Relaxed structures from a DFT study of Pt on Mo's site in free-standing monolayer 2H-MoTe2

They can include metastable forms and reference structures, such as a clean host or a free molecule. Learned potentials proposed many of the starting structures, and made any amorphous part.

A slab (Mo35PtTe72, charge -2, net moment 2 μB), relaxed in r2SCAN+rVV10:
108
Lattice="21.2375 0 0 -10.6187 18.3922 0 0 0 20" pbc="T T F"
Te -1.76 5.182 8.138
Te 1.766 5.183 8.136
Te -6.969 14.265 8.115
Te 6.974 14.264 8.115
Te -5.215 17.319 8.141
Te 5.221 17.319 8.142
Te 3.542 2.041 8.231
Te 7.085 2.029 8.22
Te 10.621 2.048 8.205
Te 14.158 2.029 8.22
Te 17.7 2.042 8.228
Te 5.3 5.12 8.221
Te 8.847 5.115 8.212
Te 12.395 5.115 8.211
Te 15.942 5.12 8.221
Te -3.538 8.19 8.201
Te 0.003 8.191 8.225
Te 3.544 8.19 8.202
Te 7.084 8.184 8.202
Te 10.621 8.197 8.218
Te 14.159 8.185 8.201
Te -5.289 11.229 8.208
Te -1.756 11.238 8.193
Te 1.762 11.238 8.193
Te 5.294 11.229 8.209
Te 8.842 11.272 8.216
Te 12.4 11.273 8.215
Te -3.498 14.288 8.218
Te 0.003 14.287 8.193
Te 3.503 14.287 8.219
Te -1.741 17.359 8.199
Te 1.746 17.359 8.199
Te 10.621 14.381 8.271
Te -8.763 17.352 8.336
Te 8.768 17.351 8.335
Te 0.004 2.066 8.356
Mo 10.622 0 10
Mo 5.322 3.072 10
Mo 8.858 3.065 10
Mo 12.385 3.066 10
Mo 15.921 3.071 9.999
Mo -1.845 3.268 9.999
Mo 1.848 3.273 9.999
Mo 0.003 6.128 9.999
Mo 10.622 6.14 10
Mo -3.496 6.164 9.999
Mo 3.501 6.163 10
Mo 7.081 6.152 10
Mo 14.161 6.151 10
Mo -5.307 9.192 10
Mo -1.78 9.219 10
Mo 1.785 9.219 10
Mo 5.312 9.192 10
Mo 8.836 9.218 10
Mo 12.407 9.219 10
Mo -3.509 12.238 10
Mo 3.515 12.238 10
Mo -7.032 12.287 10
Mo 0.003 12.253 10
Mo 7.037 12.287 10
Mo 10.621 12.27 10
Mo -8.612 15.174 10
Mo 8.616 15.173 10
Mo -5.276 15.311 10
Mo -1.729 15.32 10
Mo 1.734 15.32 10
Mo 5.281 15.31 10
Mo -3.507 18.34 10
Mo 3.511 18.34 10
Pt 10.62 18.33 10
Mo -6.831 18.355 10
Mo 6.838 18.358 10
Te 0.003 2.068 11.644
Te 10.621 14.382 11.728
Te -8.761 17.352 11.665
Te 8.767 17.35 11.665
Te 3.541 2.041 11.769
Te 7.085 2.029 11.78
Te 10.621 2.048 11.794
Te 14.158 2.029 11.779
Te 17.7 2.042 11.77
Te 5.3 5.119 11.779
Te 8.848 5.115 11.788
Te 12.395 5.115 11.788
Te 15.943 5.119 11.778
Te -3.538 8.19 11.798
Te 0.003 8.191 11.774
Te 3.544 8.19 11.798
Te 7.084 8.184 11.799
Te 10.622 8.197 11.782
Te 14.159 8.184 11.798
Te -5.289 11.229 11.791
Te -1.757 11.238 11.807
Te 1.762 11.237 11.807
Te 5.294 11.229 11.792
Te 8.843 11.272 11.785
Te 12.4 11.273 11.785
Te -3.498 14.287 11.781
Te 0.003 14.287 11.806
Te 3.503 14.288 11.782
Te -1.741 17.359 11.8
Te 1.746 17.359 11.801
Te -1.76 5.181 11.861
Te 1.765 5.183 11.863
Te -6.969 14.265 11.884
Te 6.974 14.264 11.885
Te -5.215 17.319 11.859
Te 5.221 17.319 11.857

A slab (Mo35PtTe72, charge -2), relaxed in HSE06:
108
Lattice="21.0747 0 0 -10.5374 18.2512 0 0 0 20" pbc="T T F"
Te -0.1 2.3 8.007
Te 1.763 5.193 8.045
Te -8.595 17.015 8.006
Te -5.158 17.181 8.045
Te 3.498 2.019 8.083
Te 7.036 2.009 8.124
Te 5.258 5.088 8.124
Te -1.802 5.176 8.085
Te 3.52 8.158 8.144
Te -6.956 14.103 8.085
Te -1.712 17.221 8.144
Te 10.544 2.019 8.163
Te 14.033 2.009 8.192
Te 17.501 1.986 8.173
Te 8.778 5.068 8.158
Te 12.29 5.066 8.173
Te 15.802 5.07 8.194
Te -3.522 8.147 8.154
Te 7.02 8.122 8.163
Te 10.532 8.111 8.173
Te 14.046 8.11 8.171
Te -0.004 8.158 8.156
Te -5.243 11.127 8.154
Te 8.756 11.149 8.192
Te -1.737 11.165 8.153
Te 1.77 11.182 8.164
Te 5.266 11.176 8.172
Te 12.291 11.15 8.195
Te -3.475 14.169 8.156
Te 0.031 14.193 8.164
Te 3.548 14.216 8.215
Te 7.054 14.232 8.234
Te 10.47 14.164 8.173
Te 1.775 17.224 8.172
Te 5.315 17.244 8.234
Te 9.063 17.4 8.592
Pt 0.711 0.41 9.583
Mo 1.722 3.198 9.805
Mo -6.907 18.144 9.806
Mo 5.255 3.034 9.868
Mo 8.769 3.027 9.929
Mo 19.14 3.202 9.891
Mo -3.493 6.146 9.946
Mo 0.002 6.097 9.9
Mo 3.488 6.115 9.906
Mo 7.006 6.08 9.929
Mo -1.767 9.154 9.945
Mo 1.765 9.152 9.939
Mo -3.494 12.144 9.945
Mo -6.961 12.154 9.946
Mo 12.343 14.975 9.892
Mo -5.256 15.205 9.9
Mo -1.729 15.204 9.939
Mo -3.498 18.214 9.906
Mo 12.275 3.042 9.961
Mo 15.783 3.032 9.972
Mo 10.528 6.079 9.952
Mo 14.036 6.093 9.959
Mo -5.265 9.128 9.957
Mo 5.264 9.137 9.95
Mo 8.772 9.11 9.961
Mo 12.295 9.109 9.959
Mo 0.007 12.172 9.955
Mo 3.512 12.163 9.972
Mo 6.99 12.159 9.981
Mo 10.516 12.153 9.972
Mo 1.752 15.211 9.972
Mo 5.292 15.223 10.022
Mo 0.008 18.241 9.95
Mo 3.488 18.226 9.981
Mo 17.496 0.064 10.072
Mo 8.803 15.12 10.072
Te -0.093 1.997 11.458
Te -8.854 17.172 11.458
Te 3.439 1.985 11.565
Te 6.98 2.012 11.679
Te 10.512 2.024 11.732
Te 5.232 5.039 11.679
Te -1.751 5.131 11.737
Te 1.742 5.077 11.697
Te 8.755 5.055 11.717
Te 12.282 5.07 11.743
Te 15.813 5.092 11.723
Te -3.508 8.138 11.748
Te 0.003 8.114 11.7
Te 3.506 8.109 11.721
Te 7.008 8.092 11.732
Te 10.532 8.102 11.743
Te 14.05 8.112 11.747
Te -5.244 11.145 11.748
Te 12.316 11.148 11.723
Te -1.745 11.16 11.745
Te 1.753 11.153 11.748
Te -6.969 14.17 11.737
Te -3.509 14.197 11.7
Te -0.002 14.193 11.748
Te -5.27 17.222 11.698
Te -1.761 17.233 11.721
Te 14.026 2.023 11.753
Te 17.543 2.092 11.784
Te 5.255 11.142 11.764
Te 8.764 11.135 11.753
Te 10.583 14.147 11.784
Te 3.508 14.193 11.763
Te 7.019 14.171 11.823
Te 1.739 17.231 11.764
Te 5.245 17.244 11.823
Te 8.629 17.149 11.994

A slab (Mo35PtTe72, charge -2, net moment 2 μB), relaxed in HSE06:
108
Lattice="21.0747 0 0 -10.5374 18.2512 0 0 0 20" pbc="T T F"
Te 3.521 2.033 8.046
Te -0.082 2.266 7.989
Te -1.793 5.191 8.035
Te 1.764 5.173 8.035
Te -6.894 14.084 8.001
Te -8.567 17.048 7.97
Te -5.142 17.179 8.031
Te 7.052 2.018 8.095
Te 10.555 2.025 8.139
Te 5.275 5.096 8.099
Te 8.793 5.08 8.129
Te -3.522 8.137 8.131
Te 3.523 8.148 8.113
Te 7.033 8.133 8.134
Te 14.045 8.114 8.143
Te 0.001 8.152 8.128
Te -5.242 11.121 8.138
Te -1.736 11.153 8.12
Te 1.763 11.168 8.133
Te -3.45 14.161 8.115
Te 0.027 14.181 8.135
Te -1.704 17.221 8.11
Te 14.05 2.003 8.178
Te 17.529 1.956 8.213
Te 12.301 5.069 8.155
Te 15.807 5.065 8.169
Te 10.537 8.133 8.161
Te 5.264 11.167 8.164
Te 8.766 11.188 8.173
Te 12.287 11.173 8.158
Te 3.512 14.197 8.19
Te 6.975 14.216 8.164
Te 1.763 17.222 8.153
Te 5.265 17.203 8.201
Te 10.461 14.265 8.257
Te 9.001 17.367 8.6
Pt 0.675 0.363 9.585
Mo 5.271 3.04 9.841
Mo 1.741 3.16 9.786
Mo -6.896 18.176 9.776
Mo 8.78 3.04 9.902
Mo 12.286 3.039 9.941
Mo -1.853 3.263 9.87
Mo -3.488 6.131 9.923
Mo -0.004 6.098 9.876
Mo 3.497 6.11 9.878
Mo 7.025 6.093 9.903
Mo 10.537 6.088 9.929
Mo 14.047 6.102 9.938
Mo -1.763 9.148 9.917
Mo 1.769 9.143 9.912
Mo 5.266 9.117 9.925
Mo 8.766 9.14 9.94
Mo 12.311 9.139 9.936
Mo 15.808 9.116 9.932
Mo -3.479 12.146 9.914
Mo -6.975 12.169 9.916
Mo 0.001 12.156 9.927
Mo -8.544 15.029 9.85
Mo -5.228 15.172 9.867
Mo -1.725 15.202 9.909
Mo -3.476 18.221 9.875
Mo 0 18.245 9.925
Mo 15.78 3.049 9.96
Mo 3.489 12.152 9.951
Mo 6.987 12.176 9.967
Mo 10.538 12.154 9.957
Mo 1.732 15.201 9.951
Mo 5.239 15.182 10.016
Mo 3.473 18.214 9.968
Mo 8.572 15.119 10.087
Mo 6.872 18.206 10.085
Te -0.072 1.991 11.46
Te -8.792 17.182 11.462
Te 3.469 1.994 11.552
Te -5.249 17.217 11.649
Te 6.996 2.017 11.651
Te 10.517 2.028 11.708
Te 14.034 2.021 11.736
Te 17.577 2.079 11.734
Te 5.248 5.046 11.65
Te -1.74 5.15 11.742
Te 1.749 5.065 11.66
Te 8.767 5.065 11.694
Te 12.291 5.075 11.718
Te 15.818 5.096 11.712
Te -3.506 8.133 11.72
Te 0.008 8.112 11.675
Te 3.507 8.098 11.697
Te 7.018 8.1 11.712
Te 10.538 8.123 11.71
Te 14.051 8.119 11.729
Te -5.242 11.144 11.707
Te -1.747 11.15 11.72
Te 1.741 11.136 11.727
Te 5.244 11.123 11.732
Te 8.776 11.165 11.737
Te 12.321 11.172 11.717
Te -3.488 14.19 11.678
Te -0.015 14.178 11.723
Te 10.594 14.259 11.678
Te -1.759 17.231 11.697
Te 1.715 17.225 11.744
Te -6.915 14.16 11.754
Te 3.457 14.165 11.754
Te 5.163 17.196 11.847
Te 6.913 14.119 11.881
Te 8.537 17.115 12.03

A slab (Mo35PtTe72, charge -2, net moment 4 μB), relaxed in HSE06:
108
Lattice="21.0747 0 0 -10.5374 18.2512 0 0 0 20" pbc="T T F"
Te 3.525 2.035 8.028
Te -0.065 2.282 7.966
Te -1.789 5.226 7.992
Te 1.765 5.191 8.022
Te -6.906 14.089 7.992
Te -8.592 17.053 7.965
Te -5.159 17.185 8.022
Te 7.054 2.021 8.082
Te 10.561 2.025 8.124
Te 5.277 5.099 8.082
Te 8.797 5.079 8.115
Te 12.31 5.063 8.149
Te -3.527 8.142 8.125
Te 7.034 8.133 8.124
Te 10.539 8.129 8.149
Te 14.046 8.11 8.131
Te 0.002 8.171 8.106
Te 3.524 8.156 8.096
Te -5.25 11.126 8.125
Te -1.743 11.161 8.106
Te 1.757 11.175 8.122
Te -3.46 14.167 8.106
Te 0.019 14.186 8.122
Te -1.712 17.225 8.096
Te 14.068 1.997 8.166
Te 15.815 5.053 8.152
Te 5.26 11.167 8.152
Te 8.764 11.185 8.166
Te 12.284 11.17 8.152
Te 3.502 14.19 8.178
Te 6.966 14.21 8.17
Te 1.764 17.223 8.153
Te 5.252 17.179 8.17
Te 17.576 1.921 8.255
Te 10.451 14.261 8.255
Te 8.976 17.35 8.602
Pt 0.655 0.377 9.577
Mo 5.272 3.043 9.826
Mo 1.753 3.172 9.766
Mo -1.799 3.329 9.846
Mo -8.553 15.029 9.845
Mo -6.913 18.183 9.766
Mo 10.528 -0.001 9.913
Mo 8.788 3.041 9.889
Mo 12.297 3.026 9.93
Mo -3.486 6.121 9.907
Mo -0.014 6.126 9.857
Mo 3.503 6.122 9.861
Mo 7.027 6.09 9.889
Mo 10.54 6.085 9.917
Mo 14.064 6.098 9.927
Mo 1.767 9.148 9.897
Mo 5.263 9.118 9.913
Mo 8.769 9.137 9.93
Mo 12.313 9.13 9.927
Mo 15.799 9.122 9.92
Mo -1.759 9.157 9.902
Mo -3.487 12.149 9.902
Mo -6.979 12.172 9.907
Mo -0.008 12.163 9.915
Mo 3.484 12.15 9.942
Mo -5.239 15.177 9.857
Mo -1.731 15.208 9.897
Mo 1.727 15.193 9.942
Mo -3.484 18.224 9.862
Mo 15.787 3.049 9.952
Mo 10.534 12.148 9.952
Mo 6.981 12.164 9.962
Mo 5.211 15.176 10.015
Mo 3.487 18.215 9.962
Mo 8.568 15.109 10.091
Mo 6.831 18.117 10.091
Te -0.059 2.023 11.45
Te 3.469 2.003 11.54
Te -8.814 17.188 11.452
Te 6.997 2.02 11.635
Te 5.248 5.049 11.635
Te 1.749 5.083 11.636
Te -5.261 17.224 11.636
Te 10.521 2.029 11.698
Te 14.05 2.019 11.731
Te 17.634 2.048 11.677
Te 8.77 5.063 11.682
Te 12.299 5.069 11.701
Te 15.831 5.088 11.707
Te -1.732 5.175 11.746
Te -3.507 8.134 11.698
Te 0.008 8.127 11.664
Te 3.505 8.102 11.685
Te 7.017 8.097 11.698
Te 10.539 8.117 11.701
Te 14.054 8.114 11.72
Te -5.247 11.147 11.698
Te 1.731 11.138 11.714
Te 5.236 11.117 11.726
Te -1.754 11.155 11.709
Te 8.773 11.158 11.731
Te 12.321 11.166 11.707
Te -6.921 14.164 11.746
Te -3.495 14.195 11.664
Te -0.025 14.182 11.714
Te 10.591 14.248 11.677
Te -1.768 17.236 11.685
Te 1.709 17.227 11.726
Te 3.44 14.154 11.754
Te 6.898 14.104 11.873
Te 5.126 17.173 11.874
Te 8.52 17.086 12.035

A slab (Mo35PtTe72, charge -2), relaxed in HSE06:
108
Lattice="21.0747 0 0 -10.5374 18.2512 0 0 0 20" pbc="T T F"
Te -0.068 2.288 7.987
Te -1.789 5.204 8.029
Te 1.769 5.189 8.034
Te -6.926 14.097 8.029
Te -8.591 17.05 7.985
Te -5.159 17.186 8.034
Te 3.52 2.033 8.051
Te 7.05 2.016 8.1
Te 10.557 2.022 8.139
Te 5.274 5.095 8.102
Te 8.793 5.073 8.132
Te -3.523 8.143 8.133
Te 7.031 8.127 8.137
Te 14.048 8.108 8.144
Te 0.001 8.163 8.128
Te 3.524 8.155 8.115
Te -5.246 11.126 8.136
Te -1.741 11.161 8.123
Te 1.761 11.175 8.136
Te -3.467 14.168 8.125
Te 0.021 14.187 8.139
Te -1.712 17.223 8.114
Te 17.545 1.95 8.217
Te 14.058 1.999 8.176
Te 12.305 5.061 8.156
Te 15.814 5.061 8.167
Te 10.538 8.122 8.159
Te 5.261 11.167 8.159
Te 8.762 11.17 8.175
Te 12.29 11.16 8.163
Te 3.515 14.196 8.189
Te 6.992 14.212 8.188
Te 10.46 14.218 8.222
Te 1.765 17.221 8.156
Te 5.271 17.198 8.191
Te 9.016 17.372 8.595
Pt 0.67 0.387 9.59
Mo 5.27 3.04 9.846
Mo 1.75 3.181 9.788
Mo -6.909 18.176 9.787
Mo 8.783 3.034 9.905
Mo 12.292 3.031 9.941
Mo -1.841 3.28 9.865
Mo -3.485 6.133 9.921
Mo -0.002 6.109 9.876
Mo 3.5 6.119 9.881
Mo 7.024 6.088 9.905
Mo 10.54 6.08 9.93
Mo 14.054 6.095 9.937
Mo 1.769 9.15 9.914
Mo 5.267 9.122 9.927
Mo 8.77 9.126 9.941
Mo 12.31 9.124 9.937
Mo 15.806 9.121 9.932
Mo -1.764 9.155 9.918
Mo -3.489 12.148 9.918
Mo -6.974 12.162 9.921
Mo -0.003 12.163 9.93
Mo -8.616 15.02 9.864
Mo -5.246 15.189 9.875
Mo -1.733 15.207 9.913
Mo -3.487 18.221 9.881
Mo -0.001 18.245 9.927
Mo 15.789 3.044 9.957
Mo 10.533 12.143 9.957
Mo 3.492 12.153 9.952
Mo 6.982 12.16 9.967
Mo 1.734 15.2 9.952
Mo 5.24 15.189 10.014
Mo 3.484 18.211 9.966
Mo 8.645 15.118 10.078
Mo 6.881 18.184 10.078
Te -0.062 2.02 11.465
Te -8.819 17.188 11.465
Te 3.465 2 11.557
Te 6.996 2.017 11.655
Te 10.522 2.026 11.71
Te 14.044 2.017 11.735
Te 17.594 2.068 11.72
Te 5.248 5.047 11.654
Te 1.751 5.082 11.664
Te 8.769 5.06 11.695
Te 12.297 5.067 11.717
Te 15.826 5.089 11.711
Te -1.737 5.159 11.744
Te -3.507 8.135 11.718
Te 0.007 8.121 11.676
Te 3.508 8.105 11.7
Te 7.017 8.095 11.713
Te 10.539 8.112 11.714
Te 14.054 8.112 11.728
Te -5.245 11.144 11.715
Te 1.739 11.143 11.728
Te 5.243 11.125 11.739
Te 8.771 11.149 11.736
Te -1.751 11.156 11.722
Te 12.321 11.157 11.715
Te -6.939 14.165 11.742
Te -3.502 14.195 11.679
Te -0.018 14.184 11.725
Te 10.587 14.203 11.713
Te -5.262 17.223 11.661
Te -1.764 17.234 11.7
Te 1.72 17.226 11.742
Te 3.464 14.167 11.756
Te 5.171 17.194 11.849
Te 6.94 14.128 11.852
Te 8.557 17.11 12.015

A slab (Mo35PtTe72, charge +1, net moment 1 μB), relaxed in HSE06:
108
Lattice="21.0747 0 0 -10.5374 18.2512 0 0 0 20" pbc="T T F"
Te 1.771 5.17 8.135
Te -5.236 17.209 8.142
Te 7.04 2.013 8.222
Te 10.547 2.025 8.203
Te 14.056 2.021 8.213
Te 17.578 2.019 8.216
Te 3.55 2.058 8.225
Te -1.747 5.102 8.191
Te 5.274 5.091 8.217
Te 8.785 5.061 8.215
Te 12.3 5.06 8.212
Te 15.815 5.062 8.217
Te -3.516 8.116 8.212
Te -0.003 8.131 8.226
Te 3.523 8.137 8.209
Te 7.032 8.107 8.202
Te 10.543 8.098 8.212
Te 14.052 8.097 8.204
Te -5.273 11.146 8.214
Te 5.259 11.14 8.208
Te 8.776 11.131 8.218
Te 12.306 11.135 8.216
Te -1.76 11.16 8.203
Te 1.748 11.161 8.205
Te 6.964 14.138 8.165
Te 10.523 14.149 8.201
Te -7.012 14.188 8.16
Te -3.523 14.197 8.236
Te -0.005 14.193 8.205
Te 3.497 14.187 8.219
Te 8.694 17.12 8.242
Te -1.746 17.235 8.21
Te 1.749 17.234 8.21
Te 5.235 17.214 8.194
Te 0.077 2.114 8.293
Te -8.867 17.306 8.411
Mo 10.543 0.006 10
Pt 20.76 0.109 10
Mo 8.803 3.028 10
Mo 12.301 3.03 10
Mo 15.817 3.028 10
Mo -1.76 3.11 10
Mo 5.304 3.067 10
Mo 1.864 3.266 10
Mo -3.495 6.085 10
Mo 0.014 6.082 10
Mo 3.495 6.119 10
Mo 7.032 6.097 10
Mo 10.545 6.074 10
Mo 14.057 6.077 10
Mo -1.769 9.143 10
Mo 1.766 9.147 10
Mo 5.285 9.126 10
Mo 8.78 9.109 10
Mo 12.306 9.108 10
Mo 15.794 9.114 10
Mo 10.543 12.138 10
Mo -7.021 12.188 10
Mo -3.515 12.151 10
Mo -0.006 12.17 10
Mo 3.505 12.156 10
Mo 7.005 12.162 10
Mo 8.707 15.041 10
Mo 12.329 15.076 10
Mo -5.319 15.228 10
Mo -1.743 15.216 10
Mo 1.743 15.209 10
Mo 5.274 15.195 10
Mo -6.845 18.244 10
Mo -3.52 18.207 10
Mo 3.513 18.237 10
Mo 6.968 18.214 10
Te -8.868 17.306 11.59
Te 0.077 2.115 11.707
Te 7.04 2.013 11.778
Te 10.547 2.025 11.797
Te 14.056 2.021 11.787
Te 17.577 2.019 11.784
Te 3.55 2.058 11.775
Te -1.747 5.102 11.809
Te 5.274 5.091 11.783
Te 8.785 5.061 11.785
Te 12.3 5.06 11.788
Te 15.815 5.062 11.783
Te -3.516 8.116 11.788
Te -0.003 8.131 11.774
Te 3.523 8.137 11.79
Te 7.032 8.107 11.798
Te 10.543 8.098 11.788
Te 14.052 8.097 11.796
Te -5.273 11.146 11.786
Te 5.258 11.14 11.792
Te 8.775 11.131 11.782
Te 12.306 11.135 11.785
Te -1.76 11.16 11.797
Te 1.748 11.161 11.795
Te 6.964 14.138 11.835
Te 10.523 14.149 11.8
Te -7.012 14.188 11.84
Te -3.523 14.197 11.764
Te -0.005 14.193 11.795
Te 3.497 14.187 11.781
Te 8.693 17.12 11.758
Te -1.746 17.235 11.791
Te 1.749 17.234 11.79
Te 5.235 17.214 11.806
Te 1.771 5.17 11.865
Te -5.236 17.209 11.859

A slab (Mo35PtTe72, net moment 2 μB), relaxed in HSE06:
108
Lattice="21.0747 0 0 -10.5374 18.2512 0 0 0 20" pbc="T T F"
Te 3.525 2.037 8.129
Te -0.052 2.239 8.108
Te -1.777 5.212 8.068
Te 1.767 5.168 8.118
Te -6.963 14.127 8.119
Te -8.616 17.082 8.073
Te -5.184 17.209 8.111
Te 7.047 2.025 8.161
Te 10.551 2.025 8.178
Te 14.061 1.999 8.216
Te 5.274 5.087 8.162
Te 8.79 5.069 8.179
Te 12.306 5.056 8.203
Te 15.814 5.063 8.198
Te -3.526 8.144 8.187
Te 3.525 8.147 8.172
Te 7.031 8.114 8.186
Te 10.536 8.106 8.193
Te 14.046 8.105 8.18
Te 0.006 8.164 8.177
Te -5.26 11.141 8.175
Te 8.76 11.149 8.211
Te 12.284 11.143 8.204
Te -1.747 11.17 8.172
Te 1.762 11.176 8.185
Te 5.271 11.16 8.204
Te -3.485 14.183 8.178
Te 0.015 14.196 8.183
Te 3.523 14.197 8.24
Te 7.003 14.2 8.216
Te 10.493 14.182 8.212
Te -1.725 17.232 8.168
Te 1.761 17.232 8.207
Te 5.245 17.187 8.174
Te 17.574 1.965 8.289
Te 8.943 17.343 8.617
Pt 0.596 0.316 9.738
Mo 5.275 3.042 9.924
Mo 1.764 3.155 9.886
Mo -1.797 3.322 9.934
Mo -0.013 6.12 9.94
Mo 3.509 6.114 9.947
Mo 12.366 15.058 9.934
Mo -5.264 15.206 9.938
Mo -6.937 18.195 9.882
Mo -3.494 18.234 9.944
Mo 10.53 0.007 9.976
Mo 8.79 3.036 9.961
Mo 12.291 3.019 9.985
Mo 15.783 3.056 9.998
Mo -3.491 6.114 9.967
Mo 7.026 6.081 9.962
Mo 10.538 6.078 9.975
Mo 14.064 6.094 9.979
Mo 5.275 9.123 9.979
Mo 8.778 9.116 9.986
Mo 12.3 9.109 9.978
Mo 15.787 9.135 9.974
Mo -1.759 9.159 9.966
Mo 1.77 9.153 9.967
Mo 10.521 12.149 9.994
Mo -6.999 12.166 9.967
Mo -3.505 12.158 9.965
Mo -0.002 12.176 9.977
Mo 3.507 12.15 9.997
Mo 7.006 12.164 10.011
Mo -1.74 15.213 9.965
Mo 1.737 15.207 9.996
Mo 5.274 15.214 10.044
Mo 3.516 18.208 10.01
Mo 8.706 15.066 10.084
Mo 6.795 18.147 10.099
Te -0.058 2.059 11.583
Te -8.759 17.174 11.617
Te 3.488 2.014 11.661
Te 7.012 2.024 11.725
Te 17.607 2.059 11.734
Te 1.752 5.098 11.731
Te 5.257 5.056 11.727
Te 0.006 8.137 11.737
Te -3.508 14.199 11.734
Te -5.252 17.232 11.733
Te 10.527 2.029 11.77
Te 14.048 2.019 11.78
Te 8.777 5.06 11.753
Te 12.301 5.063 11.758
Te 15.822 5.088 11.766
Te -1.745 5.185 11.824
Te -3.517 8.139 11.752
Te 3.512 8.113 11.756
Te 7.023 8.091 11.765
Te 10.54 8.098 11.767
Te 14.051 8.109 11.775
Te 5.255 11.126 11.786
Te 8.775 11.131 11.784
Te 12.308 11.139 11.755
Te -5.259 11.152 11.763
Te -1.757 11.165 11.767
Te 1.742 11.153 11.776
Te -6.967 14.168 11.771
Te -0.015 14.192 11.776
Te 3.481 14.173 11.785
Te 10.587 14.166 11.792
Te -1.761 17.238 11.756
Te 1.721 17.235 11.78
Te 6.964 14.133 11.882
Te 8.585 17.136 11.872
Te 5.146 17.182 11.932

A slab (Mo35PtTe72, charge -1, net moment 1 μB), relaxed in HSE06:
108
Lattice="21.0747 0 0 -10.5374 18.2512 0 0 0 20" pbc="T T F"
Te -1.745 5.16 8.136
Te 1.745 5.161 8.136
Te -5.183 17.185 8.132
Te 5.184 17.185 8.132
Te 7.027 2.012 8.221
Te 10.538 2.026 8.205
Te 14.048 2.012 8.221
Te 5.252 5.077 8.224
Te 8.775 5.063 8.221
Te 12.3 5.063 8.221
Te 15.822 5.076 8.224
Te -3.517 8.133 8.213
Te 0 8.143 8.227
Te 3.516 8.133 8.213
Te 7.026 8.108 8.208
Te 10.537 8.107 8.215
Te 14.049 8.108 8.208
Te -5.256 11.141 8.206
Te 5.255 11.141 8.207
Te -1.749 11.161 8.202
Te 1.748 11.161 8.202
Te 8.771 11.15 8.224
Te 12.303 11.15 8.224
Te -6.966 14.161 8.175
Te -3.492 14.179 8.226
Te 0 14.187 8.201
Te 3.492 14.179 8.227
Te 6.966 14.16 8.174
Te 10.538 14.19 8.223
Te -1.737 17.23 8.212
Te 1.737 17.229 8.212
Te 3.504 2.023 8.253
Te 17.571 2.023 8.253
Te -8.694 17.205 8.307
Te 8.696 17.204 8.309
Te 0 2.017 8.395
Mo 10.538 0.005 10
Mo 5.29 3.048 10
Mo 8.789 3.026 10
Mo 12.286 3.026 10
Mo 15.786 3.048 10
Mo -1.808 3.274 10
Mo 1.807 3.275 10
Mo -3.476 6.116 10
Mo 0 6.103 10
Mo 3.476 6.115 10
Mo 7.016 6.093 10
Mo 10.537 6.08 10
Mo 14.058 6.093 10
Mo 5.277 9.127 10
Mo 8.775 9.116 10
Mo 12.3 9.116 10
Mo 15.797 9.128 10
Mo -1.767 9.156 10
Mo 1.766 9.156 10
Mo -3.5 12.144 10
Mo 3.5 12.144 10
Mo -6.987 12.166 10
Mo 0 12.172 10
Mo 6.986 12.165 10
Mo 10.537 12.157 10
Mo -8.687 15.081 10
Mo 8.684 15.076 10
Mo -5.254 15.207 10
Mo -1.731 15.203 10
Mo 1.73 15.203 10
Mo 5.255 15.207 10
Pt 10.54 18.094 9.999
Mo -6.785 18.179 10
Mo -3.501 18.209 10
Mo 3.502 18.208 10
Mo 6.785 18.179 10
Te 0 2.017 11.604
Te 3.504 2.023 11.746
Te 17.571 2.023 11.747
Te -8.694 17.205 11.693
Te 8.696 17.204 11.691
Te 7.027 2.012 11.779
Te 10.538 2.026 11.795
Te 14.048 2.012 11.779
Te 5.252 5.076 11.776
Te 8.775 5.063 11.779
Te 12.3 5.063 11.779
Te 15.822 5.076 11.776
Te -3.517 8.133 11.787
Te 0 8.143 11.773
Te 3.516 8.133 11.787
Te 7.026 8.108 11.792
Te 10.537 8.107 11.785
Te 14.049 8.108 11.792
Te -5.256 11.141 11.793
Te 5.255 11.141 11.794
Te -1.749 11.161 11.798
Te 1.748 11.161 11.798
Te 8.771 11.15 11.776
Te 12.303 11.15 11.776
Te -6.967 14.161 11.825
Te -3.492 14.179 11.773
Te 0 14.187 11.799
Te 3.492 14.179 11.773
Te 6.966 14.16 11.826
Te 10.538 14.19 11.777
Te -1.737 17.23 11.788
Te 1.737 17.229 11.788
Te -1.745 5.16 11.864
Te 1.745 5.161 11.864
Te -5.183 17.185 11.868
Te 5.184 17.185 11.868
